Relaxed structures: I-4 Ni3P(110) on R-3m GeSb2Te4(0001)

3 cells of Ni3P(110) on 5 of GeSb2Te4(0001), with [001] along [1-210]; the film is strained by −1.3% and −1.7% in the plane and +1.8% along its normal. The learned potential PET-MAD placed the film on the substrate, for up to three pairs of terminations. DFT then relaxed up to 6 Å on each side of the interface, with the rest of the substrate held and the rest of the film rigid, and the same atoms of each slab alone.

The interface (10 Ge, 72 Ni, 24 P, 20 Sb and 40 Te atoms), relaxed in r2SCAN+rVV10:
166
Lattice="4.2598 0 0 -2.1299 18.4456 0 0 0 51.2" pbc="T T F"
Te 0.002 2.46 6.673
Te 2.132 6.149 6.673
Te 0.002 9.838 6.673
Te 2.132 13.527 6.673
Te 0.002 17.216 6.673
Sb 2.136 1.232 8.372
Sb 0.006 4.921 8.372
Sb 2.136 8.61 8.372
Sb 0.006 12.299 8.372
Sb 2.136 15.988 8.372
Te 0.001 0.002 10.383
Te 2.131 3.692 10.383
Te 0.001 7.381 10.383
Te 2.131 11.07 10.383
Te 0.001 14.759 10.383
Ge 0 2.459 12.039
Ge 2.13 6.149 12.039
Ge 0 9.838 12.039
Ge 2.13 13.527 12.039
Ge 0 17.216 12.039
Te 2.13 1.23 13.728
Te 0 4.919 13.728
Te 2.13 8.608 13.728
Te 0 12.297 13.728
Te 2.13 15.986 13.728
Sb 0 0 15.737
Sb 2.13 3.689 15.737
Sb 0 7.378 15.737
Sb 2.13 11.067 15.737
Sb 0 14.757 15.737
Te 0 2.459 17.436
Te 2.13 6.149 17.436
Te 0 9.838 17.436
Te 2.13 13.527 17.436
Te 0 17.216 17.436
Te 2.13 1.23 20.392
Te 0 4.919 20.392
Te 2.13 8.608 20.392
Te 0 12.297 20.392
Te 2.13 15.986 20.392
Sb 0 0 22.092
Sb 2.13 3.689 22.092
Sb 0 7.378 22.092
Sb 2.13 11.067 22.092
Sb 0 14.757 22.092
Te 0 2.459 24.1
Te 2.13 6.149 24.1
Te 0 9.838 24.1
Te 2.13 13.527 24.1
Te 0 17.216 24.1
Ge 2.13 1.23 25.789
Ge 0 4.919 25.789
Ge 2.13 8.608 25.789
Ge 0 12.297 25.789
Ge 2.13 15.986 25.789
Te 0.085 7.4 27.418
Te 2.268 3.659 27.454
Te 2.036 11.023 27.528
Te -0.132 14.771 27.495
Te 2.107 18.365 27.454
Sb 2.138 6.166 29.331
Sb 1.958 13.519 29.429
Sb 0.165 2.408 29.512
Sb -0.151 9.744 29.519
Sb 0.017 17.363 29.551
Te 0.187 4.878 30.989
Te -0.33 12.286 31.226
Te 2.128 15.951 31.198
Te 1.893 8.441 31.318
Te 2.55 1.412 31.547
Ni 0.944 4.758 33.386
Ni 1.046 17.001 33.399
Ni 4.144 0.958 33.5
Ni 2.08 7.163 33.527
Ni -1.024 10.917 33.467
Ni -0.043 13.227 33.545
Ni 2.994 3.152 33.687
Ni 1.037 9.349 33.717
Ni -1.189 15.482 33.671
P 3.09 5.334 33.844
P 1.145 11.491 33.923
P -1.067 17.658 33.851
P 0.887 2.731 34.305
P 3.2 8.864 34.308
P 0.946 14.984 34.29
Ni 2.086 0.91 34.732
Ni 0.02 6.992 34.692
Ni 2.17 13.214 34.743
Ni -0.072 4.401 35.583
Ni 2.161 10.538 35.646
Ni -0.038 16.696 35.586
Ni 2.01 5.647 35.733
Ni 2.036 17.945 35.716
Ni -0.032 11.799 35.767
Ni -0.091 1.828 36.099
Ni 2.112 7.983 36.068
Ni -0.056 14.132 36.089
Ni 2.068 3.063 36.187
Ni 0.026 9.192 36.202
Ni 2.097 15.375 36.17
Ni 2.139 0.454 37.085
Ni 0.018 6.597 37.073
Ni 2.172 12.758 37.102
P 3.069 4.762 37.41
P 0.995 10.909 37.439
P -1.18 17.062 37.406
P 1.095 2.121 37.977
Ni 0.92 4.359 38.014
P 3.258 8.261 37.974
Ni -1.151 10.496 38.031
P 1.112 14.425 37.966
Ni 0.929 16.653 38.014
Ni 4.207 0.335 38.4
Ni 3.229 2.705 38.385
Ni 2.084 6.484 38.401
Ni 1.138 8.845 38.397
Ni -0.028 12.64 38.409
Ni -1.02 15.003 38.378
Ni 3.249 4.729 39.742
Ni 1.119 10.878 39.742
Ni -1.011 17.026 39.742
Ni 2.079 0.963 39.775
Ni -0.051 7.111 39.775
Ni 2.079 13.26 39.775
Ni 0.947 3.094 40.106
Ni 3.077 9.243 40.106
Ni 0.947 15.392 40.106
P 1.109 5.326 40.157
P -1.021 11.475 40.157
P 1.109 17.623 40.157
P 3.082 2.691 40.713
P 0.952 8.839 40.713
P -1.178 14.988 40.713
Ni 0.023 0.842 41.047
Ni 2.152 6.991 41.047
Ni 0.023 13.139 41.047
Ni 2.092 4.404 41.936
Ni -0.038 10.553 41.936
Ni 2.092 16.702 41.936
Ni -0.046 5.617 42.057
Ni 2.084 11.765 42.057
Ni -0.046 17.914 42.057
Ni 2.1 1.818 42.416
Ni -0.03 7.966 42.416
Ni 2.1 14.115 42.416
Ni -0.003 3.053 42.452
Ni 2.127 9.202 42.452
Ni -0.003 15.35 42.452
Ni 0.033 0.52 43.425
Ni 2.163 6.669 43.425
Ni 0.033 12.817 43.425
P 1.032 4.842 43.89
P -1.097 10.991 43.89
P 1.032 17.139 43.89
Ni 3.143 4.322 44.252
Ni 1.013 10.471 44.252
Ni -1.117 16.619 44.252
P 3.248 2.171 44.404
P 1.119 8.32 44.404
P -1.011 14.469 44.404
Ni 2.076 0.419 44.516
Ni -0.054 6.568 44.516
Ni 2.076 12.716 44.516
Ni 1.106 2.79 44.579
Ni -1.024 8.938 44.579
Ni 1.106 15.087 44.579

The strained slab of I-4 Ni3P(110) alone (72 Ni and 24 P atoms), relaxed in r2SCAN+rVV10:
96
Lattice="4.2598 0 0 -2.1299 18.4456 0 0 0 24" pbc="T T F"
Ni -0.056 0.888 6.528
Ni 1.092 4.651 6.472
Ni 2.074 7.036 6.528
Ni -1.038 10.799 6.473
Ni -0.056 13.185 6.528
Ni 1.092 16.948 6.472
P 3.241 5.285 6.619
P 1.111 11.433 6.619
P -1.019 17.582 6.619
Ni 3.147 3.142 6.813
Ni 1.017 9.29 6.813
Ni -1.113 15.439 6.813
P 1.041 2.6 7.146
P 3.17 8.748 7.146
P 1.041 14.897 7.146
Ni 2.171 0.78 7.613
Ni 0.041 6.928 7.613
Ni 2.171 13.077 7.613
Ni -0.003 4.396 8.598
Ni 2.099 5.616 8.619
Ni 2.127 10.545 8.598
Ni -0.031 11.764 8.619
Ni -0.003 16.693 8.598
Ni 2.1 17.913 8.619
Ni -0.041 1.818 8.986
Ni 2.088 7.967 8.986
Ni -0.041 14.115 8.986
Ni 2.102 3.051 9.106
Ni -0.029 9.2 9.106
Ni 2.102 15.348 9.106
Ni 2.17 0.464 9.999
Ni 0.04 6.613 9.999
Ni 2.17 12.761 9.999
P 3.093 4.775 10.345
P 0.963 10.924 10.345
P -1.167 17.072 10.345
P 1.116 2.123 10.882
P 3.246 8.271 10.882
P 1.116 14.42 10.882
Ni 0.955 4.358 10.954
Ni -1.175 10.507 10.954
Ni 0.955 16.655 10.954
Ni -0.032 0.342 11.33
Ni 3.256 2.7 11.305
Ni 2.098 6.491 11.33
Ni 1.126 8.848 11.305
Ni -0.032 12.639 11.33
Ni -1.004 14.997 11.305
Ni 2.086 0.959 12.695
Ni 3.256 4.726 12.662
Ni -0.044 7.107 12.695
Ni 1.126 10.874 12.662
Ni 2.086 13.256 12.695
Ni -1.004 17.023 12.662
Ni 0.954 3.091 13.026
Ni 3.084 9.239 13.026
Ni 0.954 15.388 13.026
P 1.116 5.322 13.078
P -1.014 11.471 13.078
P 1.116 17.619 13.078
P 3.089 2.687 13.633
P 0.959 8.835 13.633
P -1.171 14.984 13.633
Ni 0.03 0.839 13.967
Ni 2.16 6.987 13.967
Ni 0.03 13.136 13.967
Ni 2.099 4.401 14.856
Ni -0.031 10.549 14.856
Ni 2.099 16.698 14.856
Ni -0.039 5.613 14.978
Ni 2.091 11.761 14.978
Ni -0.039 17.91 14.978
Ni 2.107 1.814 15.336
Ni -0.023 7.963 15.336
Ni 2.107 14.111 15.336
Ni 0.004 3.049 15.373
Ni 2.134 9.198 15.373
Ni 0.004 15.346 15.373
Ni 0.04 0.516 16.345
Ni 2.17 6.665 16.345
Ni 0.04 12.813 16.345
P 1.039 4.839 16.811
P -1.09 10.987 16.811
P 1.039 17.136 16.811
Ni 3.15 4.319 17.172
Ni 1.021 10.467 17.172
Ni -1.109 16.616 17.172
P 3.256 2.168 17.325
P 1.126 8.316 17.325
P -1.004 14.465 17.325
Ni 2.083 0.416 17.436
Ni -0.047 6.564 17.436
Ni 2.083 12.713 17.436
Ni 1.113 2.786 17.499
Ni -1.017 8.934 17.499
Ni 1.113 15.083 17.499
